Relaxed structures: Cs2AuCuTeSe

In Cs2AuCuTeSe, a fraction x of the Te atoms was replaced by S. Every composition used one cell of 12 atoms with 2 of these sites, and the atoms and the lattice relaxed.

Cs2AuCuTeSe (P1), relaxed in HSE06 (our DFT code) (doubtful: two programs disagree under PBEsol):
12
Lattice="1.7986 -5.3716 5.5255 1.9343 -5.3239 -5.525 6.7381 5.3497 0.0184" pbc="T T T"
Te 3.831 -4.66 -4.251
Au 8.563 -0.013 -2.722
Cs 5.087 -7.222 -1.47
Cs 3.221 -1.874 -1.47
Se 6.707 -0.662 -1.248
Cu 10.376 -5.379 0.019
Cu 8.509 -0.032 0.018
Te 3.763 -4.684 1.274
Cs 7.422 -3.411 1.459
Cs 5.556 1.937 1.459
Au 8.495 -0.036 2.804
Se 6.639 -0.686 4.277

Cs2AuCuTeSe (started in P1), relaxed in PBEsol (our DFT code) (doubtful: it relaxed to a cell whose proportions differ from the given one's by over 8%):
{"group": "Cm", "cell": {"a": 15.874, "b": 5.57, "c": 5.349, "beta": 90.48}, "sites": [["Au", "2a", 0.4952, 0.5, 0.5039], ["Cs", "2a", 0.1446, 0.5, 0.7277], ["Cs", "2a", 0.3664, 0, 0.2658], ["Cu", "2a", 0.4934, 0.5, 0.0019], ["Se", "2a", 0.3718, 0.5, 0.7772], ["Te", "2a", 0.1285, 0, 0.2235]]}

Cs2AuCuTeSe (P1), relaxed in r2SCAN (our DFT code) (doubtful: two programs disagree under PBEsol):
12
Lattice="1.7948 -5.3742 5.4158 1.9375 -5.3245 -5.4159 6.67 5.3279 0.0119" pbc="T T T"
Te 3.851 -4.657 -4.196
Au 8.499 -0.034 -2.676
Cs 5.02 -7.249 -1.468
Cs 3.154 -1.9 -1.468
Se 6.625 -0.688 -1.207
Cu 10.303 -5.405 0.016
Cu 8.437 -0.056 0.016
Te 3.78 -4.682 1.22
Cs 7.418 -3.411 1.454
Cs 5.552 1.938 1.454
Au 8.428 -0.059 2.74
Se 6.553 -0.713 4.209

Cs2AuCuTeSe (P1), relaxed in vdW-DF-cx (SIESTA):
12
Lattice="1.9163 -5.1941 5.357 1.7286 -5.2594 -5.3568 6.5573 5.221 0.267" pbc="T T T"
Te 3.747 -4.554 -4.236
Au 8.269 -0.045 -2.388
Cs 4.816 -7.113 -1.525
Cs 2.994 -1.886 -1.525
Se 6.376 -0.707 -0.857
Cu 10.108 -5.264 0.279
Cu 8.286 -0.038 0.279
Te 3.841 -4.521 1.12
Cs 7.352 -3.296 1.761
Cs 5.529 1.931 1.761
Au 8.362 -0.012 2.969
Se 6.47 -0.674 4.5

Cs4Au2Cu2TeSe2S (P1), relaxed in PBEsol (our DFT code) (doubtful: it relaxed to a cell whose proportions differ from the given one's by over 8%):
12
Lattice="1.737 -5.1803 5.3185 1.8683 -5.1399 -5.3236 6.4063 5.1266 0.0192" pbc="T T T"
Te 3.828 -4.452 -4.13
Au 8.185 0.002 -2.649
Cs 4.787 -6.978 -1.399
Cs 3.008 -1.879 -1.407
Se 6.374 -0.659 -1.147
Cu 1.828 -5.186 -0.003
Cu 9.952 -5.176 0.01
S 3.506 -4.6 1.192
Cs 6.858 -3.386 1.424
Cs 5.432 1.886 1.423
Au 1.807 -5.197 2.663
Se 6.308 -0.697 4.104

Cs4Au2Cu2TeSe2S (P1), relaxed in r2SCAN (our DFT code) (doubtful: two programs disagree under PBEsol):
12
Lattice="1.7547 -5.2655 5.379 1.9081 -5.215 -5.3818 6.5028 5.2042 0.0028" pbc="T T T"
Te 3.874 -4.519 -4.174
Au 8.322 0.009 -2.693
Cs 4.868 -7.091 -1.429
Cs 3.061 -1.897 -1.431
Se 6.5 -0.665 -1.184
Cu 1.855 -5.27 -0.001
Cu 10.107 -5.254 -0.004
S 3.531 -4.682 1.212
Cs 6.953 -3.447 1.433
Cs 5.515 1.914 1.432
Au 1.822 -5.288 2.694
Se 6.417 -0.707 4.142

Cs4Au2Cu2TeSe2S (P1), relaxed in vdW-DF-cx (SIESTA):
12
Lattice="1.7842 -5.0947 5.3356 1.7832 -5.0984 -5.3387 6.4574 5.1048 0.1196" pbc="T T T"
Te 3.827 -4.365 -4.193
Au 8.189 0.052 -2.559
Cs 4.716 -6.883 -1.45
Cs 2.969 -1.87 -1.43
Se 6.331 -0.643 -1.021
Cu 1.816 -5.134 -0.003
Cu 9.964 -5.054 0.113
S 3.548 -4.51 1.168
Cs 6.891 -3.319 1.565
Cs 5.515 1.91 1.572
Au 1.831 -5.136 2.675
Se 6.334 -0.676 4.262

Cs2AuCuSeS (P1), relaxed in HSE06 (our DFT code):
12
Lattice="1.722 -5.1647 5.4466 1.8652 -5.1141 -5.4462 6.3802 5.1082 0.0078" pbc="T T T"
S 3.596 -4.509 -4.21
Au 1.882 -5.108 -2.745
Cs 4.801 -6.972 -1.37
Cs 3.007 -1.833 -1.37
Se 6.424 -0.643 -1.251
Cu 1.851 -5.119 -0.008
Cu 0.057 0.02 -0.008
S 3.525 -4.534 1.237
Cs 6.869 -3.37 1.431
Cs 5.076 1.77 1.431
Au 1.811 -5.134 2.701
Se 6.352 -0.668 4.195

Cs2AuCuSeS (started in P1), relaxed in PBEsol (our DFT code) (doubtful: it relaxed to a cell whose proportions differ from the given one's by over 8%):
{"group": "Cm", "cell": {"a": 15.167, "b": 5.323, "c": 5.292, "beta": 90.94}, "sites": [["Au", "2a", 0.0036, 0, 0.4967], ["Cs", "2a", 0.1421, 0.5, 0.7439], ["Cs", "2a", 0.352, 0, 0.2646], ["Cu", "2a", 0.0041, 0, 0.9978], ["S", "2a", 0.1224, 0, 0.2242], ["Se", "2a", 0.3757, 0.5, 0.7727]]}

Cs2AuCuSeS (started in P1), relaxed in r2SCAN (our DFT code):
{"group": "Cm", "cell": {"a": 15.408, "b": 5.395, "c": 5.342, "beta": 91.16}, "sites": [["Au", "2a", 0.4966, 0.5, 0.5028], ["Cs", "2a", 0.1484, 0.5, 0.735], ["Cs", "2a", 0.3574, 0, 0.2595], ["Cu", "2a", 0.4959, 0.5, 0.0012], ["S", "2a", 0.379, 0.5, 0.7741], ["Se", "2a", 0.1228, 0, 0.2273]]}

Cs2AuCuSeS (P1), relaxed in vdW-DF-cx (SIESTA):
12
Lattice="1.6627 -4.9677 5.3019 1.7908 -4.925 -5.3039 6.3853 5.0011 0.0196" pbc="T T T"
S 3.581 -4.298 -4.125
Au 1.813 -4.917 -2.673
Cs 4.661 -6.696 -1.382
Cs 2.934 -1.749 -1.381
Se 6.283 -0.587 -1.169
Cu 1.791 -4.923 -0.014
Cu 0.064 0.023 -0.013
S 3.517 -4.319 1.178
Cs 6.825 -3.17 1.442
Cs 5.098 1.776 1.443
Au 1.749 -4.938 2.63
Se 6.219 -0.608 4.133
